Relaxed structures from a DFT study of the 180° domain wall on (10-10) in wurtzite Al0.500Mg0.250Zr0.250N

They can include metastable forms and reference structures, such as a clean host or a free molecule. Learned potentials proposed many of the starting structures, and made any amorphous part.

The alloy with the wall at one place (54 Al, 27 Mg, 108 N and 27 Zr atoms), relaxed in r2SCAN+rVV10:
216
Lattice="10.0359 0 -0.0073 0 9.9792 -0.0075 -0.0195 1.6455 25.971" pbc="T T T"
N 2.765 2.483 0.812
Al 4.649 2.36 0.942
N 7.685 5.656 0.938
N 2.63 8.936 0.894
Al 4.63 9.091 0.932
N 7.697 9.074 0.86
Al 9.648 5.737 1.037
Zr 4.949 5.85 0.973
Mg 9.838 9.003 0.962
N 7.787 2.489 1.148
Al 9.753 2.506 1.073
N 2.834 5.894 1.082
N 5.068 0.754 1.815
N 0.177 0.883 1.843
N 5.357 3.918 1.771
Zr 2.212 0.765 1.89
N 0.079 4.133 1.946
Mg 2.136 4.12 1.878
Al 7.303 4.131 1.888
Zr 7.204 0.638 1.958
Al 2.125 7.425 1.963
Mg 7.345 7.423 1.969
N 5.213 7.611 1.952
N 0.236 7.234 2.053
Zr 4.835 4.006 3.788
N 2.791 4.065 3.843
N 7.636 4.247 3.754
Al 9.642 4.153 3.762
N 2.791 7.522 3.779
Al 4.708 7.548 3.782
Mg 4.667 0.609 3.928
Mg 9.851 0.614 3.864
N 2.559 0.652 3.897
Al 9.677 7.38 3.867
N 7.699 0.514 3.993
N 7.822 7.368 3.973
N 5.281 5.862 4.636
N 9.865 2.552 4.706
Mg 1.994 2.385 4.818
Zr 7.638 2.401 4.826
N 0.105 5.687 4.793
Zr 2.194 5.778 4.783
Al 7.249 5.822 4.754
N 5.331 8.894 4.809
N 5.358 2.385 4.887
N 0.27 8.844 4.855
Al 7.172 8.875 4.866
Al 2.136 9.063 4.857
N 2.637 9.12 6.645
N 2.856 5.585 6.729
N 7.605 5.639 6.695
Al 9.627 5.727 6.671
Zr 4.914 5.761 6.748
N 7.807 8.822 6.698
Al 9.767 8.838 6.66
Mg 4.676 8.977 6.723
Zr 4.651 2.303 6.826
Mg 9.942 2.409 6.778
N 2.517 2.333 6.907
N 7.75 2.514 6.875
N 0.096 7.257 7.543
N 0.277 4.25 7.612
N 0.068 0.493 7.729
Al 2.031 0.555 7.66
Zr 7.464 0.649 7.681
N 5.418 0.668 7.676
Al 2.153 4.083 7.681
Al 7.309 7.294 7.723
Mg 2.157 7.404 7.703
N 5.322 4.034 7.832
Al 7.215 4.06 7.76
N 5.374 7.344 7.872
N 2.784 4.074 9.448
N 2.612 10.474 9.5
Al 9.829 0.668 9.601
N 7.639 4.025 9.621
Zr 9.766 4.084 9.603
N 7.732 7.184 9.588
Al 4.649 7.321 9.631
Mg 9.851 7.255 9.561
N 2.797 7.464 9.646
Mg 4.734 10.567 9.566
N 7.846 0.827 9.73
Al 4.688 4.072 9.652
N 0.308 2.269 10.377
Zr 2.409 2.319 10.475
N 5.171 2.435 10.458
Al 7.1 5.633 10.5
N 5.165 5.689 10.539
Al 2.111 8.931 10.466
N 5.406 8.859 10.518
Al 7.103 2.412 10.582
Mg 2.334 5.755 10.627
Zr 7.525 8.954 10.605
N 0.092 9.084 10.647
N 0.188 5.632 10.727
N 7.2 5.528 12.401
N 2.382 8.89 12.422
N 7.549 2.343 12.468
Mg 0.052 2.449 12.473
N 2.209 2.411 12.498
Mg 5.242 2.471 12.505
Al 5.225 5.542 12.497
Al 0.331 8.94 12.518
Zr 5.011 8.993 12.498
Al 0.403 5.667 12.582
N 2.248 5.774 12.655
N 7.215 9.141 12.709
N 9.745 7.365 13.286
Zr 7.735 7.208 13.432
N 4.558 10.753 13.445
Al 7.844 3.996 13.458
N 4.803 4.1 13.454
N 9.73 4.195 13.514
N 4.837 7.199 13.491
Al 2.796 7.255 13.471
Zr 2.433 10.739 13.531
Al 7.988 10.776 13.463
Mg 2.8 4.072 13.551
N 9.941 10.501 13.579
Al 0.241 3.998 15.323
N 7.372 4.056 15.33
Mg 0.286 7.39 15.306
N 2.313 7.421 15.253
N 7.309 10.873 15.299
Mg 5.307 4.127 15.367
Al 5.25 7.258 15.377
Zr 5.187 10.876 15.38
N 7.236 7.197 15.455
Al 0.286 10.785 15.513
N 2.138 3.952 15.555
N 2.216 10.893 15.587
N 4.903 8.976 16.148
N 9.711 2.405 16.215
N 9.8 5.615 16.244
Al 7.864 2.542 16.301
Al 7.864 5.564 16.323
Zr 7.779 9.045 16.306
Zr 2.703 5.736 16.382
N 4.718 5.825 16.36
Mg 2.622 9.061 16.356
Al 2.734 2.474 16.543
N 4.642 2.474 16.521
N 9.847 9.166 16.462
N 7.194 2.524 18.173
N 7.496 5.633 18.167
N 7.103 9.039 18.22
Zr 4.976 9.051 18.238
Mg 0.272 2.395 18.253
Al 5.241 2.501 18.302
Mg 5.371 5.621 18.272
Zr 0.065 5.672 18.293
Al 0.427 9.12 18.323
N 2.321 2.431 18.39
N 2.229 5.706 18.505
N 2.4 9.056 18.466
Al 7.773 4.09 19.197
Mg 7.771 7.364 19.212
N 9.847 7.558 19.183
N 9.773 10.6 19.187
Zr 7.766 10.737 19.224
N 4.76 10.848 19.151
N 4.728 3.964 19.331
N 9.627 4.017 19.297
N 4.654 7.324 19.284
Al 2.806 10.836 19.318
Al 2.833 3.997 19.353
Al 2.732 7.349 19.356
Al 5.245 4.023 21.115
N 7.168 4.217 21.056
Mg 0.272 3.984 21.222
N 2.342 4.005 21.192
Zr 0.153 7.411 21.241
Zr 5.318 7.395 21.209
N 7.235 10.562 21.195
Mg 0.336 10.788 21.211
N 2.468 10.79 21.194
Mg 5.09 10.757 21.204
N 2.289 7.367 21.25
N 7.448 7.397 21.294
Al 2.718 5.611 22.047
N 4.622 5.601 22.008
Al 7.849 5.695 22.089
N 4.64 9.004 22.125
Al 2.796 9.144 22.109
Al 2.896 2.444 22.164
Zr 7.641 2.39 22.154
N 9.582 2.402 22.184
Al 7.855 9.082 22.231
N 4.859 2.551 22.263
N 9.725 5.701 22.327
N 9.759 9.075 22.255
N 7.167 5.689 23.867
N 2.195 9.214 23.931
N 2.363 2.408 24.011
N 2.321 5.568 23.955
Zr 5.105 5.677 23.996
Mg 5.318 9.189 24.039
N 7.337 9.15 23.984
Al 5.231 2.311 24.12
Mg 0.293 2.369 24.084
Al 0.323 5.665 24.106
Al 0.253 9.149 24.062
N 7.165 2.27 24.218
Al 2.777 3.958 24.921
N 4.613 7.425 24.931
Mg 7.856 7.438 24.875
N 9.773 10.621 24.938
Al 2.759 10.766 24.911
N 4.841 3.939 25.045
Zr 7.726 4.07 25.048
Zr 2.432 7.461 25.019
Al 7.913 10.609 24.973
N 4.639 10.807 25.044
N 9.78 4.21 25.116
N 0.114 7.37 25.058

The alloy with the wall at one place (54 Al, 27 Mg, 108 N and 27 Zr atoms), relaxed in r2SCAN+rVV10:
216
Lattice="10.0359 0 0 0 9.9792 0 -0.0384 1.626 25.9722" pbc="T T T"
N 2.761 2.482 0.808
Al 4.643 2.361 0.942
N 7.68 5.655 0.939
N 2.626 8.934 0.892
Al 4.625 9.088 0.934
N 7.693 9.07 0.858
Al 9.643 5.737 1.046
Zr 4.944 5.848 0.976
Mg 9.833 9.003 0.968
N 7.784 2.489 1.145
Al 9.75 2.505 1.082
N 2.828 5.893 1.083
N 5.056 0.754 1.816
N 0.176 0.881 1.839
N 5.352 3.917 1.773
Zr 7.191 0.637 1.947
Zr 2.211 0.764 1.888
N 0.071 4.132 1.948
Mg 2.128 4.117 1.874
Al 7.296 4.129 1.888
Al 2.117 7.424 1.96
Mg 7.338 7.423 1.97
N 5.207 7.608 1.957
N 0.227 7.236 2.052
Zr 4.828 4.003 3.793
N 2.782 4.053 3.838
Al 9.63 4.148 3.771
N 7.621 4.243 3.756
N 2.779 7.521 3.776
Al 4.696 7.548 3.788
N 2.547 0.648 3.898
Mg 4.656 0.614 3.936
Mg 9.841 0.607 3.863
Al 9.664 7.378 3.873
N 7.687 0.509 3.975
N 7.807 7.367 3.977
N 9.851 2.539 4.703
Al 7.217 5.822 4.748
N 5.252 5.858 4.655
Mg 1.985 2.38 4.817
Zr 7.614 2.388 4.821
N 0.103 5.692 4.779
Zr 2.194 5.769 4.769
N 5.311 8.899 4.808
N 5.347 2.389 4.897
N 0.261 8.837 4.865
Al 7.148 8.882 4.861
Al 2.128 9.057 4.852
Al 9.575 5.727 6.642
N 2.622 9.108 6.644
N 2.823 5.562 6.73
N 7.594 5.633 6.673
Al 9.731 8.841 6.67
N 7.783 8.853 6.681
Mg 4.672 8.979 6.737
Mg 9.89 2.371 6.768
Zr 4.912 5.742 6.785
N 2.517 2.332 6.921
Zr 4.672 2.322 6.859
N 7.741 2.49 6.872
N 0.157 4.22 7.526
Al 2.02 0.556 7.623
Al 2.061 4.072 7.612
N 9.96 7.249 7.59
Zr 7.5 0.646 7.722
N 5.409 0.675 7.654
Al 7.31 4.062 7.75
Al 7.413 7.297 7.701
Mg 2.111 7.384 7.661
N 0.033 10.461 7.746
N 5.412 7.348 7.815
N 5.386 4.036 7.865
N 2.17 4.102 9.482
Zr 0.083 4.122 9.598
N 2.327 7.411 9.618
N 2.266 10.518 9.56
Mg 5.243 0.701 9.66
N 7.502 4.014 9.684
Al 5.351 7.245 9.674
N 7.356 7.245 9.671
Mg 0.29 7.346 9.669
Al 0.318 10.58 9.656
N 7.373 0.782 9.793
Al 5.475 4.065 9.765
N 9.844 2.24 10.424
Al 2.829 8.893 10.436
Zr 2.75 2.404 10.464
N 4.799 2.501 10.472
N 4.831 8.863 10.537
Al 7.955 2.356 10.644
N 4.981 5.659 10.599
Mg 2.842 5.766 10.594
Al 7.821 5.655 10.658
Zr 7.805 9.012 10.694
N 9.827 9.137 10.75
N 9.684 5.712 10.797
N 2.164 2.429 12.411
Mg 5.42 2.483 12.445
N 2.427 8.909 12.42
N 7.631 2.347 12.524
Mg 0.096 2.461 12.515
Al 5.297 5.535 12.483
N 7.237 5.539 12.461
N 2.208 5.785 12.55
Al 0.412 8.946 12.513
Zr 5.042 9.007 12.544
Al 0.372 5.699 12.556
N 7.21 9.165 12.727
N 9.766 7.4 13.32
N 4.837 4.082 13.423
Al 2.804 7.234 13.433
N 4.582 10.805 13.421
Al 7.894 4.013 13.513
Mg 2.816 4.087 13.487
N 9.768 4.221 13.541
N 4.853 7.186 13.499
Zr 7.758 7.238 13.474
Zr 2.466 10.78 13.493
Al 8.047 10.771 13.513
N 9.991 10.502 13.61
N 2.341 7.392 15.229
Al 0.279 4.006 15.331
Mg 5.321 4.127 15.349
Mg 0.316 7.389 15.316
N 7.332 10.874 15.32
N 7.392 4.056 15.357
Al 5.258 7.257 15.38
Zr 5.2 10.888 15.37
N 2.178 3.951 15.525
N 7.253 7.204 15.482
Al 0.335 10.785 15.516
N 2.264 10.895 15.563
N 4.914 8.982 16.137
N 9.745 2.406 16.223
Al 7.894 2.541 16.318
Al 7.885 5.566 16.343
N 9.825 5.615 16.267
Mg 2.646 9.051 16.329
Zr 7.811 9.052 16.326
Zr 2.726 5.727 16.381
N 4.741 5.819 16.363
Al 2.763 2.475 16.532
N 4.67 2.477 16.521
N 9.884 9.169 16.475
N 7.217 2.525 18.183
N 7.513 5.634 18.182
N 7.117 9.043 18.228
Zr 4.986 9.055 18.23
Mg 0.293 2.396 18.257
Al 5.262 2.503 18.304
Mg 5.39 5.621 18.275
Zr 0.087 5.674 18.305
Al 0.453 9.122 18.326
N 2.342 2.434 18.38
N 2.247 5.705 18.507
N 2.423 9.056 18.456
N 4.775 10.849 19.149
Al 7.792 4.091 19.207
Mg 7.786 7.367 19.219
N 9.864 7.564 19.195
N 9.792 10.601 19.197
Zr 7.785 10.738 19.233
N 4.744 3.963 19.333
N 9.645 4.016 19.31
N 4.671 7.327 19.282
Al 2.823 10.839 19.312
Al 2.85 3.996 19.352
Al 2.749 7.35 19.355
Al 5.256 4.023 21.117
N 7.179 4.217 21.062
Mg 0.284 3.984 21.227
N 2.354 4.004 21.19
Zr 0.165 7.413 21.244
N 2.302 7.369 21.248
Zr 5.328 7.396 21.209
N 7.244 10.563 21.2
Mg 0.349 10.789 21.214
N 2.48 10.79 21.19
Mg 5.101 10.758 21.204
N 7.458 7.399 21.296
Al 2.727 5.611 22.046
N 4.631 5.602 22.008
Al 7.858 5.697 22.091
N 4.649 9.005 22.126
Al 2.806 9.145 22.108
Al 2.906 2.444 22.163
Zr 7.65 2.389 22.158
N 9.591 2.402 22.193
Al 7.862 9.082 22.233
N 4.867 2.551 22.265
N 9.734 5.702 22.335
N 9.767 9.076 22.263
N 7.17 5.693 23.868
N 2.199 9.214 23.929
N 2.367 2.408 24.008
N 2.326 5.569 23.953
Zr 5.108 5.679 23.997
Mg 5.322 9.19 24.041
N 7.341 9.15 23.984
Al 5.235 2.311 24.122
Mg 0.297 2.37 24.087
Al 0.327 5.666 24.107
Al 0.256 9.15 24.063
N 7.168 2.271 24.221
Al 2.78 3.959 24.918
N 4.613 7.426 24.933
Mg 7.856 7.439 24.877
N 9.774 10.622 24.945
Al 2.76 10.766 24.909
N 4.842 3.94 25.045
Zr 7.729 4.072 25.047
Zr 2.433 7.461 25.018
Al 7.915 10.609 24.973
N 4.64 10.806 25.046
N 9.782 4.211 25.124
N 0.116 7.37 25.06

The alloy with the wall at one place (54 Al, 27 Mg, 108 N and 27 Zr atoms), relaxed in r2SCAN+rVV10:
216
Lattice="10.0359 0 0 0 9.9792 0 -0.0384 1.626 25.9722" pbc="T T T"
N 2.774 2.489 0.815
Al 4.658 2.366 0.947
N 7.694 5.662 0.943
N 2.638 8.943 0.896
Al 4.639 9.098 0.936
N 7.708 9.08 0.866
Zr 4.958 5.856 0.98
Mg 9.848 9.008 0.976
Al 9.762 2.513 1.087
Al 9.657 5.744 1.051
N 2.843 5.901 1.087
N 7.795 2.495 1.153
N 5.076 0.76 1.821
N 0.185 0.89 1.849
N 5.365 3.923 1.778
Zr 2.22 0.772 1.895
Mg 2.144 4.126 1.882
Al 7.31 4.137 1.893
Zr 7.212 0.644 1.962
N 0.087 4.14 1.953
Al 2.133 7.432 1.966
Mg 7.353 7.43 1.974
N 5.221 7.619 1.957
N 0.244 7.24 2.061
Zr 4.838 4.012 3.796
N 2.795 4.073 3.848
Al 9.648 4.16 3.776
N 7.642 4.255 3.759
N 2.796 7.533 3.783
Al 4.714 7.556 3.785
Mg 4.674 0.617 3.938
Mg 9.854 0.624 3.877
N 2.566 0.661 3.901
Al 9.681 7.39 3.882
N 7.7 0.523 4
N 7.827 7.378 3.978
N 5.287 5.87 4.634
N 9.868 2.56 4.719
Mg 2.001 2.393 4.826
Zr 7.636 2.412 4.831
N 0.107 5.694 4.803
Zr 2.196 5.788 4.782
Al 7.255 5.831 4.758
N 5.335 8.899 4.818
N 5.357 2.394 4.902
N 0.272 8.855 4.863
Al 7.176 8.883 4.875
Al 2.139 9.074 4.862
N 2.634 9.135 6.65
N 2.855 5.601 6.728
N 7.612 5.654 6.697
Al 9.63 5.738 6.689
Zr 4.914 5.785 6.744
N 7.809 8.832 6.707
Al 9.767 8.851 6.677
Mg 4.674 8.991 6.73
Zr 4.658 2.319 6.848
Mg 9.939 2.421 6.786
N 2.522 2.347 6.918
N 7.744 2.535 6.878
N 0.276 4.253 7.63
N 0.098 7.27 7.551
N 0.06 0.517 7.747
Al 2.025 0.567 7.667
N 5.417 0.672 7.686
Zr 7.464 0.667 7.683
Al 2.156 4.101 7.683
Al 7.317 7.301 7.732
Mg 2.157 7.42 7.709
N 5.325 4.07 7.83
Al 7.218 4.084 7.768
N 5.376 7.359 7.885
N 2.787 4.1 9.446
N 2.596 10.48 9.51
Al 9.813 0.685 9.637
N 7.645 4.035 9.627
Zr 9.769 4.064 9.622
N 7.745 7.183 9.592
Al 4.645 7.314 9.636
Mg 9.855 7.273 9.579
Mg 4.712 10.563 9.583
N 7.826 0.845 9.729
Al 4.692 4.108 9.65
N 2.788 7.482 9.652
N 5.144 2.452 10.392
N 0.298 2.267 10.483
Zr 2.393 2.331 10.454
Al 7.125 5.638 10.549
Al 2.067 8.944 10.489
Al 7.035 2.43 10.579
N 5.212 5.706 10.599
Mg 2.313 5.774 10.633
N 5.386 8.851 10.561
Zr 7.458 8.96 10.575
N 0.259 5.627 10.709
N 0.097 9.107 10.669
N 7.796 5.501 12.348
N 7.536 2.363 12.433
Mg 4.808 2.486 12.406
N 2.595 8.889 12.391
N 2.728 2.37 12.457
Al 9.756 5.546 12.467
Al 4.679 5.633 12.531
Zr 4.697 8.799 12.471
Al 9.772 9.078 12.539
Mg 9.678 2.382 12.551
N 2.852 5.865 12.598
N 7.772 9.162 12.655
N 9.996 7.332 13.276
N 5.123 10.612 13.343
Al 7.144 3.989 13.402
N 5.283 4.142 13.374
Al 2.002 7.279 13.354
Al 7.125 10.812 13.387
N 0.172 4.109 13.489
Mg 2.273 4.112 13.463
N 5.462 7.186 13.496
Zr 7.616 7.206 13.464
Zr 2.273 10.697 13.461
N 0.216 10.559 13.6
N 2.208 7.41 15.201
Al 0.271 3.978 15.329
N 7.395 4.075 15.322
N 7.19 10.91 15.318
Mg 5.28 4.137 15.394
Al 5.393 7.264 15.394
Mg 0.175 7.379 15.389
Zr 5.031 10.834 15.409
N 7.41 7.244 15.541
Al 0.362 10.804 15.508
N 2.413 10.889 15.542
N 2.205 3.96 15.572
N 9.736 2.388 16.22
N 4.896 8.926 16.166
Al 7.865 2.536 16.262
N 9.827 5.566 16.28
Zr 2.722 5.771 16.335
N 4.75 5.86 16.332
Mg 2.615 9.008 16.335
Zr 7.81 9.14 16.313
Al 7.906 5.544 16.35
N 4.688 2.509 16.533
N 9.89 9.224 16.473
Al 2.793 2.5 16.558
N 7.231 2.523 18.174
N 7.504 5.623 18.181
Zr 5 9.04 18.249
N 7.126 9.055 18.226
Mg 0.283 2.394 18.257
Al 5.283 2.505 18.307
Mg 5.382 5.619 18.263
Zr 0.113 5.659 18.308
Al 0.453 9.131 18.334
N 2.335 2.428 18.386
N 2.269 5.707 18.485
N 2.421 9.053 18.46
N 4.778 10.849 19.143
Al 7.796 4.089 19.204
Mg 7.796 7.364 19.196
N 9.873 7.559 19.18
N 9.795 10.603 19.211
Zr 7.788 10.745 19.24
Al 2.857 3.996 19.347
N 4.751 3.961 19.334
N 9.652 4.015 19.318
N 4.674 7.318 19.291
Al 2.828 10.836 19.314
Al 2.75 7.346 19.355
Al 5.263 4.025 21.119
N 7.187 4.216 21.065
Mg 0.293 3.984 21.233
N 2.362 4.008 21.189
Zr 0.162 7.416 21.238
N 2.301 7.367 21.247
Zr 5.345 7.393 21.212
N 7.245 10.566 21.207
Mg 0.359 10.792 21.221
N 2.491 10.791 21.193
Mg 5.103 10.759 21.205
N 7.476 7.4 21.29
Al 2.734 5.615 22.047
N 4.639 5.604 22.012
Al 7.869 5.697 22.092
N 4.658 9.001 22.126
Al 2.814 9.142 22.109
Al 2.914 2.448 22.165
Zr 7.657 2.392 22.163
N 9.599 2.403 22.2
Al 7.872 9.086 22.235
N 4.875 2.554 22.268
N 9.744 5.706 22.337
N 9.777 9.077 22.266
N 7.181 5.696 23.869
N 2.21 9.217 23.932
N 2.377 2.413 24.012
N 2.336 5.572 23.956
Zr 5.118 5.683 24
Mg 5.331 9.193 24.042
N 7.352 9.154 23.988
Al 5.245 2.315 24.125
Mg 0.306 2.373 24.093
Al 0.338 5.67 24.11
Al 0.267 9.152 24.066
N 7.179 2.275 24.227
Al 2.791 3.963 24.923
N 4.625 7.43 24.937
Mg 7.868 7.442 24.88
Al 2.771 10.77 24.913
N 4.854 3.944 25.05
Zr 2.445 7.465 25.023
Al 7.926 10.613 24.979
N 9.787 10.624 24.952
N 4.651 10.81 25.048
Zr 7.738 4.076 25.053
N 9.792 4.216 25.129
N 0.128 7.374 25.064

The alloy with the wall at one place (54 Al, 27 Mg, 108 N and 27 Zr atoms), relaxed in r2SCAN+rVV10:
216
Lattice="10.0359 0 0 0 9.9792 0 -0.0384 1.626 25.9722" pbc="T T T"
N 2.76 2.487 0.81
Al 4.644 2.364 0.942
N 7.684 5.661 0.949
N 2.624 8.94 0.895
Al 4.625 9.095 0.933
N 7.696 9.08 0.869
Zr 4.946 5.854 0.973
Mg 9.836 9.007 0.975
Al 9.751 2.51 1.085
Al 9.647 5.742 1.052
N 2.831 5.9 1.082
N 7.783 2.493 1.155
N 5.063 0.758 1.817
N 0.176 0.888 1.848
N 5.354 3.922 1.774
Zr 2.211 0.77 1.893
Mg 2.136 4.125 1.882
Al 7.301 4.136 1.894
Zr 7.199 0.643 1.966
N 0.079 4.137 1.951
Al 2.125 7.43 1.966
Mg 7.343 7.429 1.976
N 5.211 7.615 1.954
N 0.236 7.239 2.06
Zr 4.837 4.019 3.794
N 2.793 4.08 3.848
Al 9.647 4.164 3.775
N 7.639 4.259 3.759
N 2.793 7.534 3.784
Al 4.712 7.559 3.785
Mg 4.668 0.621 3.937
Mg 9.852 0.627 3.877
N 2.562 0.665 3.9
Al 9.68 7.394 3.882
N 7.7 0.528 4.001
N 7.826 7.382 3.979
N 5.288 5.874 4.638
N 9.869 2.564 4.718
Mg 2.003 2.398 4.825
Zr 7.638 2.416 4.831
N 0.109 5.698 4.801
Zr 2.197 5.793 4.789
Al 7.257 5.835 4.759
N 5.335 8.903 4.815
N 5.359 2.399 4.897
N 0.275 8.859 4.861
Al 7.178 8.889 4.876
Al 2.14 9.078 4.863
N 2.865 5.607 6.736
N 7.619 5.663 6.699
Al 9.638 5.746 6.689
Zr 4.922 5.791 6.749
N 7.818 8.842 6.707
Al 9.777 8.858 6.676
Mg 4.682 9.002 6.729
N 2.642 9.145 6.65
Zr 4.667 2.33 6.843
Mg 9.946 2.431 6.785
N 2.532 2.357 6.914
N 7.753 2.545 6.879
N 0.117 7.277 7.546
N 0.287 4.261 7.631
N 0.072 0.527 7.746
Al 2.037 0.58 7.667
N 5.43 0.685 7.68
Zr 7.48 0.678 7.686
Al 2.169 4.105 7.689
Al 7.321 7.312 7.729
Mg 2.175 7.431 7.717
N 5.337 4.075 7.836
Al 7.23 4.092 7.772
N 5.381 7.37 7.887
N 2.802 4.102 9.454
N 2.616 10.499 9.509
Mg 4.735 0.604 9.571
Al 9.834 0.697 9.636
N 7.661 4.046 9.632
Zr 9.788 4.076 9.624
N 7.762 7.195 9.58
Al 4.663 7.334 9.646
Mg 9.875 7.283 9.569
N 7.848 0.862 9.733
Al 4.709 4.117 9.655
N 2.805 7.5 9.67
N 5.153 2.463 10.421
N 0.336 2.278 10.475
Zr 2.431 2.336 10.481
Al 7.151 5.656 10.548
Al 2.087 8.968 10.498
Al 7.054 2.443 10.591
N 5.232 5.719 10.594
Mg 2.321 5.781 10.638
N 5.418 8.88 10.551
Zr 7.5 8.968 10.575
N 0.269 5.642 10.705
N 0.114 9.113 10.666
N 7.832 5.563 12.347
N 7.593 2.39 12.426
N 2.638 8.969 12.404
N 2.739 2.354 12.504
Mg 9.699 2.417 12.492
Mg 4.849 2.509 12.452
Al 4.686 5.637 12.503
Al 9.792 5.625 12.477
Zr 4.74 8.937 12.456
Al 9.793 9.033 12.539
N 2.856 5.823 12.602
N 7.801 9.13 12.655
N 0.151 7.353 13.3
Al 7.254 0.853 13.421
Al 7.226 4.012 13.402
N 5.39 4.192 13.373
Al 2.111 7.297 13.371
N 5.311 10.673 13.399
N 0.123 4.136 13.491
Mg 2.19 4.105 13.507
Zr 7.454 7.215 13.481
N 5.363 7.251 13.477
Zr 2.177 10.718 13.525
N 0.134 10.578 13.574
N 2.743 7.466 15.176
Al 9.711 4.035 15.28
Mg 4.809 4.083 15.291
N 7.738 4.091 15.343
Al 4.677 7.343 15.27
N 7.682 10.902 15.32
Mg 9.945 7.307 15.361
Zr 4.855 10.831 15.412
Al 9.663 10.825 15.402
N 2.774 3.897 15.504
N 7.81 7.151 15.48
N 2.789 10.844 15.518
N 5.318 8.932 16.118
N 0.191 2.422 16.173
N 0.392 5.535 16.237
Al 7.269 2.555 16.344
Al 7.08 5.623 16.33
N 5.114 5.863 16.292
Zr 7.603 8.999 16.338
Mg 2.132 9.083 16.314
Al 2.106 2.436 16.42
N 5.387 2.487 16.449
Zr 2.519 5.656 16.355
N 9.927 9.194 16.441
N 7.465 5.592 18.169
Zr 0.017 5.657 18.25
Zr 4.927 9 18.183
Mg 0.177 2.372 18.302
N 2.281 2.396 18.325
Al 5.303 2.474 18.321
N 7.289 2.496 18.312
Mg 5.259 5.601 18.328
N 7.064 8.986 18.295
Al 0.365 9.113 18.332
N 2.36 9.031 18.427
N 2.241 5.666 18.501
N 4.735 10.816 19.081
Al 7.785 4.087 19.243
Mg 7.748 7.317 19.225
N 9.83 7.53 19.176
N 9.753 10.571 19.242
Al 2.799 3.948 19.319
N 4.702 3.908 19.328
N 9.64 4.037 19.323
Al 2.685 7.326 19.342
N 4.604 7.31 19.285
Zr 7.747 10.673 19.281
Al 2.778 10.817 19.264
Al 5.225 4.008 21.115
N 7.149 4.219 21.076
Mg 0.267 3.979 21.236
N 2.334 3.983 21.178
Zr 0.126 7.395 21.238
N 2.26 7.355 21.241
Zr 5.303 7.392 21.198
N 7.193 10.543 21.24
Mg 5.045 10.743 21.179
Mg 0.338 10.774 21.231
N 2.474 10.776 21.166
N 7.437 7.384 21.305
Al 2.704 5.597 22.032
N 4.609 5.595 21.997
Al 7.834 5.688 22.108
N 4.621 8.989 22.124
Al 2.779 9.128 22.099
Al 2.887 2.432 22.156
Zr 7.623 2.38 22.161
N 9.567 2.39 22.192
N 4.847 2.536 22.26
N 9.712 5.693 22.345
Al 7.839 9.067 22.252
N 9.746 9.059 22.269
N 2.315 5.561 23.948
N 7.154 5.685 23.883
N 2.186 9.208 23.927
N 2.354 2.401 24.006
Zr 5.09 5.672 23.99
N 7.326 9.139 24.004
Mg 5.307 9.184 24.036
Al 5.221 2.304 24.119
Mg 0.281 2.364 24.086
Al 0.318 5.66 24.112
Al 0.244 9.139 24.067
N 7.155 2.264 24.224
Al 2.769 3.953 24.917
N 4.605 7.418 24.931
Mg 7.848 7.428 24.889
N 9.766 10.614 24.949
Al 2.75 10.76 24.91
N 4.832 3.934 25.042
Zr 2.427 7.456 25.018
Al 7.905 10.603 24.982
N 4.63 10.801 25.045
Zr 7.717 4.064 25.056
N 9.773 4.206 25.128
N 0.111 7.365 25.066
